Relaxed structures: P-4m2 AlGaAs2(001) [zincblende (100)] on Pbca ZnAs(001)

8 cells of AlGaAs2(001) on 3 of ZnAs(001), with [1-10] along [100]; the film is strained by +0.2% and −4.2% in the plane and +2.0% along its normal. The learned potential PET-MAD placed the film on the substrate, for up to three pairs of terminations. DFT then relaxed up to 6 Å on each side of the interface, with the rest of the substrate held and the rest of the film rigid, and the same atoms of each slab alone.

The interface (32 Al, 136 As, 32 Ga and 72 Zn atoms), relaxed in r2SCAN+rVV10:
272
Lattice="5.6609 0 0 0 21.6443 0 0 0 57.6" pbc="T T F"
As 4.888 0.39 6.972
As 3.6 4 6.969
As 4.888 7.605 6.972
As 3.6 11.214 6.969
As 4.888 14.82 6.972
As 3.6 18.429 6.969
Zn 5.591 2.583 7.523
Zn 2.894 6.191 7.52
Zn 5.591 9.798 7.523
Zn 2.894 13.406 7.52
Zn 5.591 17.012 7.523
Zn 2.894 20.621 7.52
As 2.081 3.061 8.63
As 0.744 6.665 8.631
As 2.081 10.275 8.63
As 0.744 13.88 8.631
As 2.081 17.49 8.63
As 0.744 21.095 8.631
Zn 3.305 1.008 8.934
Zn 5.172 4.617 8.932
Zn 3.305 8.223 8.934
Zn 5.172 11.832 8.932
Zn 3.305 15.437 8.934
Zn 5.172 19.047 8.932
Zn 0.276 0.868 10.609
Zn 2.555 4.474 10.611
Zn 0.276 8.082 10.609
Zn 2.555 11.688 10.611
Zn 0.276 15.297 10.609
Zn 2.555 18.903 10.611
As 4.864 3.087 10.874
As 3.627 6.692 10.875
As 4.864 10.302 10.874
As 3.627 13.906 10.875
As 4.864 17.517 10.874
As 3.627 21.121 10.875
As 2.053 0.534 12.388
As 0.777 4.141 12.388
As 2.053 7.749 12.388
As 0.777 11.356 12.388
As 2.053 14.963 12.388
As 0.777 18.571 12.388
Zn 3.051 2.771 12.628
Zn 5.441 6.379 12.628
Zn 3.051 9.986 12.628
Zn 5.441 13.593 12.628
Zn 3.051 17.201 12.628
Zn 5.441 20.808 12.628
Zn 0.22 2.771 14.384
Zn 2.61 6.379 14.384
Zn 0.22 9.986 14.384
Zn 2.61 13.593 14.384
Zn 0.22 17.201 14.384
Zn 2.61 20.808 14.384
As 4.884 0.534 14.624
As 3.608 4.141 14.624
As 4.884 7.749 14.624
As 3.608 11.356 14.624
As 4.884 14.963 14.624
As 3.608 18.571 14.624
As 2.053 3.074 16.153
As 0.777 6.681 16.153
As 2.053 10.288 16.153
As 0.777 13.896 16.153
As 2.053 17.503 16.153
As 0.777 21.11 16.153
Zn 3.051 0.836 16.393
Zn 5.441 4.444 16.393
Zn 3.051 8.051 16.393
Zn 5.441 11.658 16.393
Zn 3.051 15.266 16.393
Zn 5.441 18.873 16.393
Zn 0.22 0.836 18.149
Zn 2.61 4.444 18.149
Zn 0.22 8.051 18.149
Zn 2.61 11.658 18.149
Zn 0.22 15.266 18.149
Zn 2.61 18.873 18.149
As 4.884 3.074 18.389
As 3.608 6.681 18.389
As 4.884 10.288 18.389
As 3.608 13.896 18.389
As 4.884 17.503 18.389
As 3.608 21.11 18.389
As 2.053 0.534 19.918
As 0.777 4.141 19.918
As 2.053 7.749 19.918
As 0.777 11.356 19.918
As 2.053 14.963 19.918
As 0.777 18.571 19.918
Zn 3.051 2.771 20.159
Zn 5.441 6.379 20.159
Zn 3.051 9.986 20.159
Zn 5.441 13.593 20.159
Zn 3.051 17.201 20.159
Zn 5.441 20.808 20.159
Zn 0.22 2.771 21.914
Zn 2.61 6.379 21.914
Zn 0.22 9.986 21.914
Zn 2.61 13.593 21.914
Zn 0.22 17.201 21.914
Zn 2.61 20.808 21.914
As 4.884 0.534 22.155
As 3.608 4.141 22.155
As 4.884 7.749 22.155
As 3.608 11.356 22.155
As 4.884 14.963 22.155
As 3.608 18.571 22.155
As 0.792 21.076 23.636
As 2.055 3.049 23.65
As 0.75 6.741 23.727
Zn 5.632 11.773 23.679
As 0.816 13.995 23.697
As 2.068 17.493 23.664
As 2.092 10.316 23.778
Zn 5.46 4.471 23.897
Zn 3.025 8.032 23.947
Zn 3.08 15.28 23.944
Zn 5.46 18.869 23.874
Zn 3.074 0.815 23.96
Zn 0.076 0.789 25.546
Zn 0 8.261 25.618
Zn 2.711 18.81 25.643
Zn 2.526 4.431 25.661
As 4.866 3.03 25.806
Zn 2.8 11.658 25.823
Zn 0.275 15.161 25.873
As 5.011 17.458 25.863
As 3.447 6.695 26.033
As 3.685 13.993 25.953
As 3.656 21.011 25.998
As 4.665 10.241 26.67
As 1.947 0.609 27.13
Zn 0.007 6.144 27.07
As 0.671 11.967 27.11
As 0.884 18.589 27.322
As 0.79 3.919 27.407
As 1.782 7.944 27.364
As 2.047 14.911 27.535
Zn 3.248 17.048 27.47
Zn 3.074 2.75 27.587
Zn 5.49 20.712 27.769
Zn 4.925 13.746 28.32
Zn 4.469 9.136 28.828
Ga 1.703 11.495 29.187
Ga 1.444 17.166 29.255
Ga 1.64 6.507 29.425
Ga 1.897 0.689 29.57
As 3.353 18.471 30.009
As 3.4 2.436 30.138
As 3.376 12.903 30.12
As 0.122 15.418 30.142
As 0.106 20.947 30.244
As 0.213 4.805 30.287
As 3.46 7.62 30.424
As 0.377 10.027 30.451
Al 1.825 14.279 31.558
Al 4.525 16.988 31.606
Al 1.797 19.643 31.572
Al 4.608 0.891 31.682
Al 1.824 3.62 31.665
Al 4.662 11.58 31.739
Al 4.774 6.202 31.896
Al 1.922 8.858 31.865
As 0.445 2.169 33.111
As 0.434 12.979 33.107
As 3.174 15.64 33.098
As 0.37 18.32 33.06
As 3.177 21.084 33.059
As 3.247 4.852 33.196
As 3.263 10.3 33.23
As 0.474 7.572 33.295
Ga 4.645 19.732 34.529
Ga 1.814 0.781 34.575
Ga 4.672 3.476 34.588
Ga 1.853 6.168 34.65
Ga 4.655 8.917 34.635
Ga 1.796 11.638 34.606
Ga 4.647 14.323 34.553
Ga 1.797 17.021 34.565
As 3.235 2.142 36.031
As 0.405 4.847 36.031
As 3.235 7.553 36.031
As 0.405 10.258 36.031
As 3.235 12.964 36.031
As 0.405 15.669 36.031
As 3.235 18.375 36.031
As 0.405 21.08 36.031
Al 4.651 0.787 37.478
Al 1.82 3.492 37.478
Al 4.651 6.198 37.478
Al 1.82 8.903 37.478
Al 4.651 11.609 37.478
Al 1.82 14.315 37.478
Al 4.651 17.02 37.478
Al 1.82 19.726 37.478
As 0.406 2.139 38.922
As 3.237 4.845 38.922
As 0.406 7.55 38.922
As 3.237 10.255 38.922
As 0.406 12.961 38.922
As 3.237 15.667 38.922
As 0.406 18.372 38.922
As 3.237 21.078 38.922
Ga 1.823 0.785 40.371
Ga 4.653 3.491 40.371
Ga 1.823 6.197 40.371
Ga 4.653 8.902 40.371
Ga 1.823 11.608 40.371
Ga 4.653 14.313 40.371
Ga 1.823 17.019 40.371
Ga 4.653 19.724 40.371
As 3.235 2.142 41.816
As 0.405 4.847 41.816
As 3.235 7.553 41.816
As 0.405 10.258 41.816
As 3.235 12.964 41.816
As 0.405 15.669 41.816
As 3.235 18.375 41.816
As 0.405 21.08 41.816
Al 4.651 0.787 43.263
Al 1.82 3.492 43.263
Al 4.651 6.198 43.263
Al 1.82 8.903 43.263
Al 4.651 11.609 43.263
Al 1.82 14.315 43.263
Al 4.651 17.02 43.263
Al 1.82 19.726 43.263
As 0.406 2.139 44.707
As 3.237 4.845 44.707
As 0.406 7.55 44.707
As 3.237 10.255 44.707
As 0.406 12.961 44.707
As 3.237 15.667 44.707
As 0.406 18.372 44.707
As 3.237 21.078 44.707
Ga 1.823 0.785 46.156
Ga 4.653 3.491 46.156
Ga 1.823 6.197 46.156
Ga 4.653 8.902 46.156
Ga 1.823 11.608 46.156
Ga 4.653 14.313 46.156
Ga 1.823 17.019 46.156
Ga 4.653 19.724 46.156
As 3.239 2.149 47.594
As 0.402 4.837 47.593
As 3.239 7.56 47.594
As 0.402 10.248 47.593
As 3.239 12.971 47.594
As 0.402 15.659 47.593
As 3.239 18.383 47.594
As 0.402 21.07 47.593
Al 4.649 0.784 49.053
Al 1.82 3.492 49.07
Al 4.649 6.195 49.053
Al 1.82 8.903 49.07
Al 4.649 11.606 49.053
Al 1.82 14.314 49.07
Al 4.649 17.017 49.053
Al 1.82 19.725 49.07
As 0.619 1.903 50.581
Ga 4.645 3.49 50.642
As 3.015 5.08 50.582
As 0.619 7.314 50.581
Ga 4.645 8.901 50.642
As 3.015 10.492 50.582
As 0.619 12.725 50.581
Ga 4.645 14.312 50.642
As 3.015 15.902 50.582
As 0.619 18.137 50.581
Ga 4.645 19.723 50.642
As 3.015 21.314 50.582

The strained slab of P-4m2 AlGaAs2(001) [zincblende (100)] alone (32 Al, 64 As and 32 Ga atoms), relaxed in r2SCAN+rVV10:
128
Lattice="5.6609 0 0 0 21.6443 0 0 0 33.6" pbc="T T F"
Ga 1.818 0.772 6.467
Ga 1.818 6.185 6.467
Ga 1.817 11.596 6.466
Ga 1.819 17.006 6.465
As 3.448 2.356 6.585
As 0.188 4.601 6.586
As 3.448 7.768 6.585
As 0.187 10.012 6.585
As 3.447 13.18 6.583
As 0.189 15.422 6.584
As 3.449 18.589 6.584
As 0.188 20.832 6.585
Al 4.649 0.772 8.112
Al 1.818 3.478 8.129
Al 4.648 6.185 8.112
Al 1.817 8.891 8.129
Al 4.647 11.596 8.111
Al 1.818 14.301 8.129
Al 4.649 17.006 8.111
Al 1.819 19.711 8.128
As 0.404 2.117 9.579
As 3.231 4.84 9.579
As 0.404 7.529 9.579
As 3.23 10.252 9.579
As 0.404 12.94 9.578
As 3.231 15.663 9.578
As 0.405 18.351 9.578
As 3.231 21.073 9.579
Ga 1.818 0.773 11.025
Ga 4.648 3.479 11.015
Ga 1.817 6.185 11.025
Ga 4.648 8.89 11.015
Ga 1.817 11.596 11.025
Ga 4.648 14.301 11.015
Ga 1.818 17.006 11.025
Ga 4.649 19.711 11.015
As 3.232 2.127 12.462
As 0.402 4.832 12.462
As 3.232 7.538 12.462
As 0.402 10.243 12.462
As 3.232 12.949 12.462
As 0.402 15.654 12.462
As 3.232 18.36 12.462
As 0.402 21.066 12.462
Al 4.648 0.772 13.909
Al 1.817 3.478 13.909
Al 4.648 6.183 13.909
Al 1.817 8.889 13.909
Al 4.648 11.594 13.909
Al 1.817 14.3 13.909
Al 4.648 17.005 13.909
Al 1.817 19.711 13.909
As 0.403 2.124 15.354
As 3.233 4.83 15.354
As 0.403 7.535 15.354
As 3.233 10.241 15.354
As 0.403 12.946 15.354
As 3.233 15.652 15.354
As 0.403 18.357 15.354
As 3.233 21.063 15.354
Ga 1.819 0.771 16.802
Ga 4.65 3.476 16.802
Ga 1.819 6.182 16.802
Ga 4.65 8.887 16.802
Ga 1.819 11.593 16.802
Ga 4.65 14.298 16.802
Ga 1.819 17.004 16.802
Ga 4.65 19.709 16.802
As 3.232 2.127 18.247
As 0.402 4.832 18.247
As 3.232 7.538 18.247
As 0.402 10.243 18.247
As 3.232 12.949 18.247
As 0.402 15.654 18.247
As 3.232 18.36 18.247
As 0.402 21.066 18.247
Al 4.648 0.772 19.694
Al 1.817 3.478 19.694
Al 4.648 6.183 19.694
Al 1.817 8.889 19.694
Al 4.648 11.594 19.694
Al 1.817 14.3 19.694
Al 4.648 17.005 19.694
Al 1.817 19.711 19.694
As 0.403 2.124 21.139
As 3.233 4.83 21.139
As 0.403 7.535 21.139
As 3.233 10.241 21.139
As 0.403 12.946 21.139
As 3.233 15.652 21.139
As 0.403 18.357 21.139
As 3.233 21.063 21.139
Ga 1.819 0.771 22.587
Ga 4.65 3.476 22.587
Ga 1.819 6.182 22.587
Ga 4.65 8.887 22.587
Ga 1.819 11.593 22.587
Ga 4.65 14.298 22.587
Ga 1.819 17.004 22.587
Ga 4.65 19.709 22.587
As 3.235 2.135 24.025
As 0.399 4.822 24.024
As 3.235 7.546 24.025
As 0.399 10.233 24.024
As 3.235 12.957 24.025
As 0.399 15.644 24.024
As 3.235 18.368 24.025
As 0.399 21.055 24.024
Al 4.646 0.769 25.484
Al 1.816 3.477 25.502
Al 4.646 6.18 25.484
Al 1.816 8.888 25.502
Al 4.646 11.591 25.484
Al 1.816 14.299 25.502
Al 4.646 17.002 25.484
Al 1.816 19.71 25.502
As 0.616 1.889 27.012
As 3.012 5.066 27.013
As 0.616 7.3 27.012
As 3.012 10.477 27.013
As 0.616 12.711 27.012
As 3.012 15.888 27.013
As 0.616 18.122 27.012
As 3.012 21.299 27.013
Ga 4.642 3.475 27.073
Ga 4.642 8.886 27.073
Ga 4.642 14.297 27.073
Ga 4.642 19.708 27.073
